Relaxed structures from a DFT study of interstitial H in amorphous In-Ga-Zn oxide (In:Ga:Zn = 2:3:1)

They can include metastable forms and reference structures, such as a clean host or a free molecule. Learned potentials proposed many of the starting structures, and made any amorphous part.

A periodic cell (Ga36HIn24O102Zn12, charge +1), relaxed in r2SCAN:
175
Lattice="13.0351 0 0 0 13.0351 0 0 0 13.0351" pbc="T T T"
O 2.333 10.057 0.042
Ga 8.63 4.361 0.086
O 4.322 7.369 0.131
O 11.276 6.852 0.193
Ga 5.544 3.375 0.293
O 3.576 0.91 0.365
O 6.794 4.711 0.435
Ga 3.608 5.671 0.549
Ga 0.089 6.144 0.552
O 5.116 10.257 0.595
In 6.817 11.651 0.786
O 8.467 0.069 0.928
O 8.43 10.281 0.897
O 12.531 4.314 1.007
In 0.546 10.987 1.108
O 11.775 9.715 1.223
O 8.074 7.547 1.314
Ga 12.11 1.158 1.428
O 1.945 5.587 1.355
Zn 9.794 6.619 1.403
O 0.841 1.69 1.477
Ga 4.519 8.738 1.498
O 9.547 4.739 1.608
In 10.095 11.546 1.668
O 11.962 12.41 1.733
Ga 4.379 1.117 2.033
O 5.491 2.629 1.984
In 6.535 6.218 2.013
O 5.882 13.005 2.029
Zn 7.335 1.314 2.077
In 1.248 3.634 2.101
O 4.57 5.514 2.111
O 12.928 6.857 2.508
O 2.99 8.66 2.485
O 11.059 2.129 2.592
O 5.901 8.219 2.606
In 11.185 4.217 2.762
In 11.64 8.469 2.869
In 8.218 9.104 2.863
O 2.937 2.772 2.992
O 1.309 11.323 3.027
In 1.891 7.025 3.05
Zn 4.448 3.986 3.224
O 9.874 7.421 3.239
O 7.217 10.942 3.236
O 10.101 10.131 3.335
O 8.187 2.363 3.375
O 9.521 12.819 3.45
O 3.87 0.287 3.602
O 0.02 4.057 3.726
Ga 9.783 1.547 3.785
O 7.279 5.48 3.751
Zn 5.455 12.044 3.856
In 2.65 10.085 4.06
Ga 2.753 1.489 4.364
Zn 7.184 3.617 4.427
O 12.53 9.528 4.362
Ga 8.242 11.963 4.385
O 1.002 0.975 4.539
Zn 5.67 8.801 4.491
O 4.613 10.406 4.47
Ga 0.579 12.217 4.515
O 10.271 4.784 4.642
O 2.329 5.617 4.559
In 8.842 6.345 4.699
O 5.293 3.684 4.87
O 7.71 8.527 4.894
Ga 11.021 10.571 5.021
Ga 0.624 5.073 5.086
O 2.061 8.259 5.059
O 11.88 12.204 5.106
O 6.868 12.918 5.17
O 10.346 1.944 5.503
O 5.221 7.362 5.749
O 9.197 11.018 5.71
O 1.824 11.295 5.669
O 12.778 6.488 5.918
Zn 0.665 2.091 6.089
O 2.923 2.178 6.083
Ga 9.885 3.635 6.062
In 3.253 6.823 6.119
In 0.176 8.605 6.05
O 8.053 3.818 6.198
Ga 4.298 3.423 6.319
Ga 8.068 9.676 6.291
Zn 11.17 0.425 6.469
O 0.476 3.965 6.544
O 8.279 6.641 6.728
O 6.476 10.543 6.72
O 11.504 9.808 6.767
Ga 6.298 12.43 6.825
O 4.506 12.724 6.912
Ga 6.428 6.881 7.037
Ga 3.051 11.55 6.997
O 3.433 4.878 7.129
O 12.706 1.112 7.353
O 10.758 4.457 7.518
Ga 12.093 5.764 7.493
O 5.245 2.561 7.671
O 3.526 9.867 7.692
O 8.902 9.266 7.902
Ga 5.327 9.747 7.931
Zn 10.29 10.883 7.889
O 10.041 12.759 7.895
In 7.065 3.576 7.99
O 11.154 7.284 8.036
Ga 9.368 7.434 7.971
O 0.859 8.535 7.982
O 5.944 5.445 8.065
In 1.725 4.177 8.207
O 3.424 7.241 8.213
In 3.725 1.244 8.325
O 6.287 8.247 8.315
O 2.498 12.561 8.427
O 8.931 2.419 8.476
O 7.081 12.872 8.463
Ga 8.756 0.623 8.743
O 1.88 2.229 8.803
O 0.301 5.541 8.865
Ga 4.256 5.722 8.949
Ga 0.286 1.31 9.031
Ga 2.454 8.703 8.953
In 12.185 8.991 9.014
In 10.536 3.406 9.321
O 5.608 10.857 9.426
Zn 7.601 8.899 9.616
O 11.239 10.687 9.636
O 8.751 7.038 9.656
O 3.026 4.583 9.83
O 12.16 2.358 10.005
O 7.21 3.934 10.024
O 1.721 10.113 10.049
H 5.073 10.356 10.123
Ga 2.104 11.893 10.069
O 0.516 12.858 10.072
Ga 6.974 11.975 10.264
O 4.056 1.743 10.442
Ga 0.632 6.425 10.484
O 8.317 0.502 10.594
In 7.158 5.905 10.622
O 5.069 6.233 10.562
O 12.191 7.602 10.604
O 2.018 7.655 10.559
O 8.034 10.488 10.639
O 10.936 4.589 10.916
O 4.216 9.402 10.949
Zn 7.367 2.331 11.038
Zn 9.895 10.552 11.008
Ga 3.092 3.237 11.087
In 10.405 6.581 11.14
O 3.45 12.194 11.309
Ga 4.899 7.819 11.441
O 6.771 8.017 11.352
In 12.318 12.058 11.437
Ga 4.683 0.623 11.82
O 10.101 8.749 11.824
Ga 1.459 9.066 11.754
O 1.562 2.53 11.888
In 12.514 3.416 11.92
O 0.561 5.274 11.874
O 12.845 10.089 11.925
O 6.019 12.278 11.857
O 8.665 5.924 12.103
O 10.439 11.97 12.247
O 5.993 1.929 12.32
O 8.817 2.782 12.279
Ga 3.877 10.676 12.284
In 9.586 0.872 12.392
O 3.958 4.111 12.614
In 8.195 8.687 12.624
O 11.569 1.606 12.723
Ga 11.88 8.641 12.69
O 0.885 12.535 12.754
Ga 1.748 1.067 13.017
O 0.609 7.875 12.987

A periodic cell (Ga36HIn24O102Zn12, charge +1), relaxed in HSE06:
175
Lattice="13.0351 0 0 0 13.0351 0 0 0 13.0351" pbc="T T T"
O 2.225 10.082 0.032
Ga 8.605 4.352 0.119
O 11.272 6.839 0.199
O 4.292 7.374 0.152
Ga 5.525 3.393 0.302
O 3.553 0.89 0.371
O 6.785 4.71 0.491
Ga 3.597 5.67 0.58
Ga 0.097 6.113 0.561
O 5.032 10.299 0.665
O 8.41 10.286 0.846
In 6.793 11.635 0.771
O 8.488 0.05 0.888
O 12.53 4.303 1.025
O 11.957 9.719 1.092
In 0.574 11.062 1.234
O 8.084 7.558 1.337
Ga 12.092 1.175 1.446
O 1.942 5.573 1.388
Zn 9.805 6.623 1.439
O 0.83 1.688 1.464
Ga 4.486 8.738 1.532
O 9.563 4.748 1.608
In 10.031 11.645 1.636
O 11.926 12.428 1.759
Ga 4.4 1.094 2.009
O 5.453 2.627 1.977
In 6.532 6.228 2.038
O 5.911 13.011 2.01
Zn 7.37 1.306 2.071
In 1.223 3.626 2.13
O 4.581 5.507 2.118
O 12.931 6.892 2.466
O 2.954 8.655 2.519
O 11.073 2.144 2.637
O 5.882 8.205 2.594
In 11.177 4.223 2.774
In 11.686 8.528 2.781
In 8.252 9.136 2.839
O 2.896 2.816 3.043
In 1.856 7.025 3.071
O 1.371 11.374 3.088
Zn 4.445 3.972 3.227
O 9.927 7.483 3.238
O 10.154 10.17 3.198
O 7.224 10.948 3.182
O 8.182 2.38 3.378
O 9.472 12.865 3.439
O 3.884 0.316 3.586
O 0.003 4.132 3.724
Ga 9.776 1.578 3.811
O 7.326 5.518 3.755
Zn 5.422 12.036 3.851
In 2.624 10.052 4.128
O 12.577 9.536 4.295
Ga 2.779 1.507 4.375
Zn 7.209 3.662 4.446
O 4.6 10.382 4.435
Ga 8.198 11.987 4.355
Zn 5.68 8.786 4.477
O 1.04 0.986 4.581
O 10.259 4.822 4.642
O 2.306 5.652 4.582
Ga 0.605 12.24 4.571
In 8.872 6.412 4.687
O 7.725 8.549 4.849
O 5.311 3.725 4.874
Ga 11.022 10.6 4.91
Ga 0.616 5.077 5.125
O 2.009 8.267 5.123
O 11.886 12.227 5.074
O 6.826 12.903 5.164
O 10.345 1.983 5.518
O 9.168 11.009 5.6
O 1.837 11.313 5.704
O 5.228 7.366 5.765
O 12.779 6.485 5.973
O 2.991 2.165 6.099
Ga 9.898 3.681 6.068
In 3.257 6.835 6.111
In 0.067 8.618 6.075
Zn 0.71 2.055 6.157
O 8.069 3.832 6.231
Ga 4.335 3.438 6.327
Ga 8.076 9.688 6.26
Zn 11.162 0.435 6.465
O 0.535 3.929 6.535
O 11.379 9.778 6.574
O 8.301 6.695 6.712
O 6.479 10.538 6.725
Ga 6.302 12.42 6.834
O 4.519 12.724 6.935
Ga 6.446 6.886 7.047
Ga 3.065 11.559 7.022
O 3.454 4.884 7.134
O 12.706 1.072 7.382
O 10.786 4.479 7.533
Ga 12.078 5.835 7.561
O 5.273 2.573 7.68
O 3.539 9.866 7.668
Zn 10.327 10.838 7.813
O 9.987 12.72 7.82
O 8.87 9.279 7.881
Ga 5.333 9.749 7.94
In 7.085 3.575 8.008
Ga 9.392 7.479 7.974
O 0.774 8.671 8.012
O 5.962 5.456 8.081
O 11.176 7.366 8.076
In 1.746 4.176 8.198
O 3.385 7.235 8.193
In 3.737 1.268 8.309
O 6.272 8.244 8.328
O 2.523 12.587 8.437
O 8.952 2.404 8.498
O 7.078 12.866 8.475
Ga 8.767 0.603 8.734
O 1.873 2.223 8.767
O 0.317 5.513 8.872
Ga 4.253 5.734 8.944
Ga 2.424 8.707 8.893
Ga 0.305 1.275 9.054
In 10.585 3.373 9.292
In 12.274 9.014 9.316
O 5.574 10.848 9.447
O 8.751 7.021 9.641
Zn 7.601 8.892 9.615
O 11.169 10.691 9.574
O 3.037 4.572 9.825
O 12.17 2.318 10.018
O 7.216 3.931 10.029
O 1.866 10.118 10.054
Ga 2.16 11.901 10.066
O 0.542 12.819 10.095
H 5.06 10.347 10.152
Ga 6.96 11.971 10.259
O 4.034 1.732 10.435
Ga 0.647 6.349 10.513
O 1.965 7.647 10.493
O 8.344 0.504 10.587
In 7.151 5.906 10.582
O 5.072 6.258 10.551
O 12.145 7.415 10.626
O 8.016 10.491 10.62
O 10.909 4.515 10.927
O 4.247 9.405 11.045
Zn 9.866 10.556 11.002
Zn 7.369 2.332 11.06
Ga 3.088 3.232 11.095
In 10.363 6.499 11.156
O 6.792 8.001 11.374
In 12.356 11.918 11.404
O 3.439 12.201 11.363
Ga 4.928 7.816 11.483
O 12.782 9.856 11.508
Ga 1.492 9.023 11.726
Ga 4.674 0.63 11.822
O 10.105 8.729 11.801
O 1.56 2.483 11.867
In 12.506 3.385 11.93
O 0.586 5.199 11.894
O 6.033 12.307 11.856
O 8.626 5.889 12.097
O 10.49 11.971 12.216
O 5.949 1.961 12.306
Ga 3.817 10.672 12.333
In 9.607 0.868 12.352
O 8.754 2.743 12.376
O 3.944 4.127 12.617
In 8.226 8.65 12.629
Ga 11.917 8.564 12.621
O 11.531 1.649 12.767
O 0.825 12.499 12.78
O 0.635 7.802 12.911
Ga 1.726 1.037 13.01

A periodic cell (Ga36In24O102Zn12), relaxed in r2SCAN:
174
Lattice="13.0351 0 0 0 13.0351 0 0 0 13.0351" pbc="T T T"
Ga 1.731 1.078 0.004
O 0.604 7.886 0.029
Ga 8.601 4.345 0.141
O 4.31 7.335 0.099
O 3.562 0.876 0.35
Ga 5.521 3.369 0.307
O 11.277 6.842 0.252
O 5.222 10.14 0.362
O 6.771 4.692 0.503
Ga 3.587 5.662 0.563
Ga 0.078 6.143 0.599
In 6.827 11.662 0.699
O 8.458 0.079 0.935
O 12.52 4.312 1.046
O 8.43 10.312 0.993
In 0.545 10.975 1.106
O 8.031 7.595 1.306
O 11.754 9.711 1.299
O 1.93 5.588 1.385
Zn 9.731 6.639 1.396
Ga 4.481 8.764 1.41
Ga 12.1 1.166 1.465
O 0.835 1.695 1.505
O 9.533 4.752 1.645
In 10.107 11.541 1.727
O 11.969 12.418 1.773
Ga 4.394 1.046 2.007
O 5.466 2.579 1.984
In 6.5 6.261 2.028
O 5.889 12.938 2.02
Zn 7.332 1.285 2.098
In 1.227 3.641 2.146
O 4.552 5.502 2.125
O 2.967 8.68 2.441
O 11.041 2.137 2.624
O 12.926 6.856 2.567
O 5.831 8.254 2.589
In 11.165 4.234 2.795
In 11.624 8.454 2.934
In 8.213 9.113 2.9
O 2.911 2.792 3.032
O 1.293 11.31 3.027
In 1.901 7.035 3.073
Zn 4.45 3.961 3.224
O 9.837 7.428 3.248
O 8.163 2.366 3.386
O 10.098 10.137 3.41
O 7.201 10.909 3.361
O 9.49 12.824 3.482
O 3.875 0.273 3.595
Ga 9.758 1.555 3.811
O 13.029 4.068 3.763
O 7.272 5.511 3.758
Zn 5.482 12.025 3.888
In 2.647 10.082 4.043
Ga 2.763 1.478 4.363
Zn 7.181 3.648 4.431
O 12.517 9.516 4.424
Zn 5.659 8.811 4.499
O 4.59 10.411 4.485
Ga 8.246 11.95 4.456
Ga 0.567 12.204 4.524
O 1.015 0.955 4.556
O 2.315 5.631 4.589
O 10.254 4.806 4.671
In 8.822 6.372 4.746
O 5.288 3.673 4.876
O 7.705 8.521 4.939
Ga 0.611 5.087 5.119
O 2.077 8.268 5.061
Ga 11.02 10.569 5.09
O 11.869 12.213 5.117
O 6.871 12.939 5.208
O 10.319 1.952 5.529
O 5.22 7.324 5.716
O 1.812 11.268 5.669
O 9.197 11.007 5.787
O 12.781 6.508 5.958
Zn 0.7 2.077 6.113
O 2.942 2.149 6.091
Ga 9.877 3.652 6.091
In 0.218 8.633 6.106
O 8.044 3.846 6.204
In 3.256 6.836 6.152
Ga 4.294 3.427 6.331
Ga 8.029 9.675 6.358
Zn 11.161 0.432 6.488
O 0.499 3.946 6.545
O 6.426 10.543 6.692
O 8.298 6.685 6.778
O 11.552 9.866 6.844
Ga 6.301 12.427 6.864
Ga 6.425 6.886 7.032
Ga 3.041 11.536 6.999
O 4.502 12.709 6.965
O 3.416 4.872 7.143
O 12.698 1.119 7.361
O 10.757 4.491 7.533
Ga 12.041 5.844 7.528
O 5.226 2.57 7.693
O 3.533 9.902 7.771
O 10.069 12.764 7.946
In 7.062 3.566 7.997
O 5.939 5.421 8.028
O 0.931 8.507 8.019
O 8.853 9.332 8.011
Ga 5.331 9.798 8.039
Zn 10.289 10.882 7.962
O 11.14 7.378 8.05
Ga 9.334 7.506 8.07
In 1.692 4.208 8.226
O 3.437 7.227 8.249
In 3.687 1.243 8.313
O 6.282 8.236 8.286
O 2.415 12.574 8.381
O 8.967 2.444 8.453
O 7.082 12.97 8.46
Ga 8.769 0.655 8.745
O 1.853 2.25 8.796
O 0.235 5.535 8.898
Ga 4.27 5.69 8.942
Ga 0.261 1.333 9.043
Ga 2.541 8.712 9.072
In 12.281 9.03 9.06
In 10.527 3.462 9.346
O 5.981 10.696 9.47
O 8.832 6.908 9.703
Zn 7.346 9.159 9.701
O 11.283 10.699 9.711
O 2.999 4.594 9.845
O 12.139 2.379 10.021
O 7.249 3.925 10.028
Ga 2.066 11.883 10.029
O 1.596 10.117 10.058
O 0.515 12.903 10.109
Ga 7.007 11.98 10.302
O 4.001 1.744 10.434
Ga 0.573 6.42 10.512
O 8.342 0.509 10.604
In 7.2 5.91 10.624
O 5.103 6.141 10.563
O 1.952 7.631 10.599
O 12.168 7.631 10.653
O 4.054 9.201 10.73
O 10.927 4.594 10.974
O 8.072 10.522 10.979
Zn 7.364 2.331 11.06
Ga 3.066 3.245 11.095
Zn 9.955 10.526 11.077
In 10.387 6.591 11.207
O 3.493 12.149 11.18
O 6.75 8.014 11.333
Ga 4.881 7.751 11.387
In 12.336 12.056 11.458
Ga 4.646 0.62 11.789
Ga 1.468 9.041 11.806
O 1.542 2.537 11.908
O 0.539 5.28 11.912
O 10.097 8.74 11.925
O 6.008 12.336 11.853
In 12.498 3.421 11.951
Ga 3.976 10.569 12.019
O 12.871 10.111 12.059
O 8.646 5.903 12.167
O 5.946 1.95 12.293
O 8.787 2.763 12.34
O 10.477 11.982 12.305
In 9.597 0.867 12.409
O 3.927 4.098 12.636
In 8.13 8.794 12.624
O 11.57 1.618 12.758
Ga 11.87 8.639 12.766
O 0.906 12.531 12.775
O 2.47 10.04 13.005

A periodic cell (Ga36HIn24O102Zn12, charge -1), relaxed in r2SCAN:
175
Lattice="13.0351 0 0 0 13.0351 0 0 0 13.0351" pbc="T T T"
O 2.35 9.957 0.002
O 0.566 7.792 0.141
O 11.274 6.781 0.221
Ga 5.539 3.357 0.287
O 5.785 7.854 0.29
O 3.588 0.943 0.394
O 6.824 4.628 0.482
Ga 3.397 5.511 0.464
Ga 0.024 6.04 0.639
O 4.965 10.482 0.824
O 8.424 0.1 0.917
O 8.388 10.228 0.864
O 12.48 4.21 1.021
In 0.595 10.866 1.042
In 6.797 11.632 0.974
O 11.826 9.635 1.241
O 8.221 7.507 1.345
Ga 12.092 1.075 1.404
O 1.842 5.429 1.446
O 0.818 1.619 1.476
O 9.592 4.673 1.47
Zn 9.861 6.566 1.511
Ga 4.803 8.834 1.643
In 10.08 11.467 1.579
O 11.959 12.321 1.636
O 4.514 5.595 1.944
In 6.519 6.299 1.867
O 5.461 2.692 2.007
O 5.868 0.063 2.099
Ga 4.355 1.181 2.076
Zn 7.322 1.36 2.091
In 1.173 3.531 2.175
O 3.159 8.573 2.477
O 11.073 2.068 2.571
O 12.944 6.779 2.596
In 11.122 4.154 2.782
O 6.076 8.266 2.85
In 11.691 8.431 2.932
In 8.224 9.066 2.897
O 2.943 2.785 2.989
In 1.949 7 3.037
O 1.334 11.279 2.984
O 7.193 10.941 3.136
Zn 4.408 4.115 3.166
O 9.928 7.37 3.342
O 10.117 10.097 3.274
O 8.236 2.388 3.362
O 9.515 12.792 3.352
O 3.781 0.293 3.589
O 7.277 5.502 3.631
Ga 9.796 1.494 3.775
O 13.002 3.995 3.789
Zn 5.348 12.082 3.859
In 2.63 10.022 4.066
Ga 8.167 12.012 4.276
Ga 2.735 1.523 4.385
Zn 7.172 3.667 4.351
O 12.601 9.532 4.373
O 0.987 0.985 4.531
O 2.413 5.587 4.531
O 4.584 10.428 4.492
Ga 0.62 12.201 4.478
O 10.193 4.728 4.62
In 8.77 6.332 4.734
Zn 5.734 8.902 4.676
O 5.263 3.742 4.808
Ga 10.987 10.638 4.914
O 7.767 8.655 4.996
O 11.91 12.241 5.042
O 6.772 12.983 4.97
Ga 0.704 5.06 5.059
O 2.019 8.248 5.085
O 10.37 1.882 5.491
O 9.172 11.179 5.591
O 1.873 11.336 5.65
O 5.248 7.396 5.828
O 12.898 6.471 5.89
Zn 0.611 2.111 6.071
O 2.862 2.296 6.05
Ga 9.883 3.571 6.062
In 3.258 6.914 6.148
O 8.043 3.761 6.154
In 13.012 8.601 6.201
Ga 4.234 3.553 6.25
Ga 8.146 9.861 6.34
Zn 11.186 0.359 6.501
O 0.527 3.983 6.553
O 11.307 9.815 6.557
O 6.565 10.757 6.75
Ga 6.3 12.641 6.715
O 8.271 6.702 6.75
O 4.48 12.86 6.787
Ga 3.099 11.611 6.978
O 3.442 5.006 7.122
Ga 6.445 7.058 7.161
O 12.713 1.129 7.387
Ga 12.121 5.742 7.418
O 10.806 4.427 7.457
O 5.072 2.755 7.678
O 7.181 0.807 7.779
In 7.129 3.025 7.834
O 11.266 7.308 7.803
O 3.705 10.014 7.762
Ga 9.518 7.51 7.862
O 8.955 9.323 7.933
O 10.076 12.615 7.911
O 0.871 8.754 8.033
Zn 10.52 10.75 7.995
In 1.787 4.23 8.21
O 6.033 5.617 8.226
Ga 5.498 10.134 8.198
In 3.771 1.277 8.314
O 3.443 7.308 8.286
O 9.215 2.371 8.44
O 6.317 8.491 8.395
O 2.515 12.643 8.413
Ga 8.805 0.593 8.632
O 1.935 2.296 8.884
O 0.265 5.489 8.867
Ga 2.561 8.836 8.901
Ga 4.32 5.827 9.043
Ga 0.347 1.334 9.052
O 5.848 11.626 9.184
In 10.654 3.474 9.317
O 8.826 7.034 9.532
Zn 7.786 8.869 9.602
O 11.316 10.722 9.738
O 7.157 3.683 9.799
O 3.102 4.628 9.85
In 12.902 9.383 9.805
O 12.249 2.408 10.028
O 1.837 10.237 9.954
Ga 2.167 11.994 10.09
O 0.529 12.887 10.122
In 7.232 5.699 10.159
O 8.197 0.391 10.451
O 4.095 1.691 10.454
Ga 0.483 6.38 10.474
O 1.739 7.768 10.462
Ga 6.991 11.893 10.549
O 5.286 6.303 10.634
O 12.102 7.592 10.676
O 8.039 10.399 10.765
O 10.983 4.639 10.941
Zn 7.309 2.241 10.984
Ga 3.088 3.175 11.022
H 7.105 8.071 11.129
O 4.364 9.294 11.054
Zn 9.947 10.433 11.075
In 10.306 6.609 11.179
O 3.477 12.187 11.373
In 12.294 12.177 11.554
Ga 4.875 7.69 11.725
Ga 4.698 0.588 11.878
O 1.567 2.492 11.888
In 12.534 3.394 11.941
O 0.586 5.268 11.91
O 8.493 5.82 11.878
O 10.006 8.673 11.945
O 12.743 10.097 11.896
O 8.842 2.767 12.115
O 6.007 12.231 12.063
Ga 1.993 8.36 12.219
Ga 3.935 10.625 12.276
O 10.364 11.963 12.254
In 9.524 0.854 12.376
O 6.025 1.889 12.353
O 3.936 3.992 12.58
O 3.327 7.093 12.617
In 7.956 8.594 12.633
O 11.581 1.49 12.666
Ga 11.877 8.588 12.694
O 0.954 12.486 12.77
Ga 1.776 1.04 13.032
Ga 8.602 4.341 13.014

A periodic cell (Ga36HIn24O102Zn12, charge -1), relaxed in HSE06:
175
Lattice="13.0351 0 0 0 13.0351 0 0 0 13.0351" pbc="T T T"
O 2.315 9.957 0.017
O 0.557 7.76 0.098
O 11.264 6.785 0.223
Ga 5.528 3.367 0.284
O 5.753 7.842 0.32
O 3.567 0.916 0.384
O 6.815 4.631 0.499
Ga 3.388 5.514 0.473
Ga 0.018 6.038 0.643
O 8.388 10.244 0.844
O 4.958 10.485 0.829
O 8.466 0.071 0.901
O 12.47 4.228 1.036
In 6.793 11.626 0.953
In 0.579 10.896 1.077
O 11.876 9.634 1.227
O 8.208 7.526 1.346
Ga 12.077 1.096 1.409
O 0.804 1.638 1.47
O 9.593 4.679 1.472
O 1.837 5.427 1.456
Zn 9.844 6.57 1.507
In 10.036 11.528 1.607
O 11.918 12.343 1.641
Ga 4.802 8.841 1.66
O 4.515 5.589 1.94
In 6.506 6.311 1.873
Ga 4.379 1.153 2.037
O 5.425 2.685 1.988
O 5.899 0.062 2.08
Zn 7.366 1.332 2.1
In 1.148 3.543 2.187
O 3.159 8.568 2.491
O 11.081 2.077 2.612
O 12.959 6.821 2.58
In 11.107 4.154 2.785
O 6.083 8.275 2.85
In 11.693 8.448 2.91
In 8.23 9.081 2.889
O 2.902 2.822 3.012
In 1.945 7.003 3.031
O 1.333 11.276 3.005
O 7.215 10.946 3.118
Zn 4.401 4.096 3.155
O 10.121 10.12 3.248
O 9.938 7.394 3.33
O 8.232 2.396 3.369
O 9.484 12.822 3.371
O 3.795 0.313 3.559
O 7.291 5.528 3.626
Ga 9.792 1.514 3.802
O 12.981 4.049 3.78
Zn 5.347 12.089 3.859
In 2.631 10.017 4.072
Ga 8.165 12 4.289
Ga 2.745 1.532 4.362
Zn 7.181 3.695 4.367
O 12.591 9.522 4.362
O 2.392 5.626 4.539
O 4.583 10.423 4.455
Ga 0.633 12.203 4.5
O 1.011 0.975 4.552
O 10.167 4.745 4.613
In 8.773 6.368 4.718
Zn 5.739 8.898 4.673
O 5.267 3.765 4.804
Ga 10.999 10.631 4.908
O 7.782 8.66 4.978
O 6.769 12.96 4.981
Ga 0.697 5.07 5.07
O 2.028 8.261 5.103
O 11.922 12.23 5.053
O 10.362 1.897 5.511
O 9.18 11.158 5.582
O 1.891 11.332 5.654
O 5.242 7.412 5.844
O 12.891 6.475 5.911
O 2.9 2.275 6.039
Zn 0.681 2.094 6.118
Ga 9.883 3.594 6.057
In 3.263 6.909 6.143
Ga 4.251 3.55 6.249
O 8.047 3.747 6.179
In 13.026 8.601 6.177
Ga 8.152 9.85 6.336
Zn 11.203 0.372 6.507
O 0.57 3.979 6.545
O 11.321 9.797 6.543
O 8.26 6.714 6.733
O 6.573 10.748 6.744
Ga 6.309 12.631 6.73
O 4.495 12.85 6.803
Ga 3.11 11.612 6.983
O 3.448 5 7.106
Ga 6.439 7.061 7.171
O 12.73 1.126 7.404
O 10.836 4.412 7.449
Ga 12.121 5.758 7.44
O 5.094 2.736 7.663
O 7.214 0.794 7.772
In 7.146 2.993 7.846
O 11.233 7.287 7.833
O 3.709 10.018 7.768
Ga 9.492 7.495 7.875
O 8.958 9.312 7.92
O 10.087 12.61 7.908
O 0.861 8.734 8.015
Zn 10.533 10.742 7.978
In 1.805 4.247 8.207
O 6.024 5.635 8.242
Ga 5.502 10.135 8.189
In 3.769 1.289 8.302
O 3.43 7.299 8.28
O 6.317 8.498 8.397
O 2.536 12.648 8.41
O 9.221 2.367 8.494
Ga 8.827 0.587 8.642
O 1.936 2.305 8.843
O 0.274 5.478 8.87
Ga 2.544 8.828 8.88
Ga 0.363 1.337 9.067
Ga 4.324 5.843 9.061
O 5.872 11.616 9.175
In 10.697 3.464 9.296
O 8.794 7.033 9.544
Zn 7.788 8.878 9.598
O 11.336 10.69 9.72
O 7.14 3.679 9.793
O 3.12 4.617 9.842
In 12.894 9.326 9.781
O 1.818 10.23 9.918
O 12.259 2.398 10.042
Ga 2.188 11.974 10.068
O 0.565 12.89 10.13
In 7.224 5.683 10.166
O 8.203 0.388 10.449
O 4.066 1.677 10.444
Ga 0.473 6.364 10.486
O 1.712 7.768 10.453
Ga 7 11.895 10.546
O 5.297 6.323 10.641
O 12.081 7.554 10.657
O 8.052 10.408 10.746
O 10.969 4.624 10.925
Zn 7.308 2.239 10.99
Ga 3.09 3.175 11.03
O 4.327 9.28 11.097
Zn 9.956 10.435 11.072
In 10.299 6.59 11.186
H 7.091 8.089 11.181
O 3.47 12.165 11.376
In 12.329 12.08 11.488
Ga 4.863 7.683 11.754
Ga 4.683 0.582 11.867
O 1.565 2.486 11.88
O 0.567 5.246 11.911
O 8.494 5.793 11.871
O 10.012 8.668 11.941
O 12.754 10.043 11.851
In 12.518 3.398 11.95
O 6.018 12.249 12.056
O 8.794 2.743 12.171
Ga 1.983 8.364 12.207
O 10.41 12.001 12.189
O 5.984 1.906 12.33
Ga 3.902 10.615 12.303
In 9.554 0.86 12.363
O 3.928 4.002 12.578
O 3.302 7.078 12.603
In 7.981 8.602 12.637
O 11.541 1.582 12.715
Ga 11.884 8.575 12.69
O 0.902 12.491 12.789
Ga 1.751 1.04 13.028
Ga 8.587 4.336 13.031
